Relaxed crystal structures

FePdH (R3m), relaxed in r2SCAN:
{"group": "R3m", "cell": {"a": 2.754, "c": 13.484}, "sites": [["Fe", "3a", 0, 0, 0], ["Pd", "3a", 0, 0, 0.4922], ["H", "3a", 0, 0, 0.2592]]}

LiFeSb (F-43m), relaxed in r2SCAN:
{"group": "F-43m", "cell": {"a": 6.152}, "sites": [["Sb", "4a", 0, 0, 0], ["Li", "4b", 0.5, 0.5, 0.5], ["Fe", "4c", 0.25, 0.25, 0.25]]}

CaFeN (P42/mmc), relaxed in r2SCAN:
{"group": "P4_2/mmc", "cell": {"a": 3.638, "c": 7.089}, "sites": [["Ca", "2e", 0, 0, 0.25], ["Fe", "2b", 0.5, 0.5, 0], ["N", "2c", 0, 0.5, 0]]}

YFeSi (P4/nmm), relaxed in r2SCAN:
{"group": "P4/nmm", "origin": 2, "cell": {"a": 3.995, "c": 6.874}, "sites": [["Y", "2c", 0.25, 0.25, 0.6692], ["Fe", "2a", 0.75, 0.25, 0], ["Si", "2c", 0.25, 0.25, 0.199]]}

YFeSi (P4/nmm), relaxed in PBE:
{"group": "P4/nmm", "origin": 2, "cell": {"a": 4.037, "c": 6.522}, "sites": [["Y", "2c", 0.25, 0.25, 0.6846], ["Fe", "2a", 0.75, 0.25, 0], ["Si", "2c", 0.25, 0.25, 0.1777]]}

VFeCo (I4mm), relaxed in r2SCAN:
{"group": "I4mm", "cell": {"a": 2.926, "c": 8.419}, "sites": [["V", "2a", 0, 0, 0], ["Fe", "2a", 0, 0, 0.3328], ["Co", "2a", 0, 0, 0.6697]]}

VMoFe (I4mm), relaxed in r2SCAN:
{"group": "I4mm", "cell": {"a": 3.051, "c": 8.803}, "sites": [["V", "2a", 0, 0, 0], ["Fe", "2a", 0, 0, 0.3359], ["Mo", "2a", 0, 0, 0.6673]]}

TiFeSn (F-43m), relaxed in r2SCAN:
{"group": "F-43m", "cell": {"a": 6.082}, "sites": [["Sn", "4a", 0, 0, 0], ["Ti", "4b", 0.5, 0.5, 0.5], ["Fe", "4c", 0.25, 0.25, 0.25]]}

VFeGe (F-43m), relaxed in r2SCAN:
{"group": "F-43m", "cell": {"a": 5.607}, "sites": [["Ge", "4a", 0, 0, 0], ["V", "4b", 0.5, 0.5, 0.5], ["Fe", "4c", 0.25, 0.25, 0.25]]}

ScFeSb (F-43m), relaxed in r2SCAN:
{"group": "F-43m", "cell": {"a": 6.242}, "sites": [["Sb", "4a", 0, 0, 0], ["Sc", "4b", 0.5, 0.5, 0.5], ["Fe", "4c", 0.25, 0.25, 0.25]]}
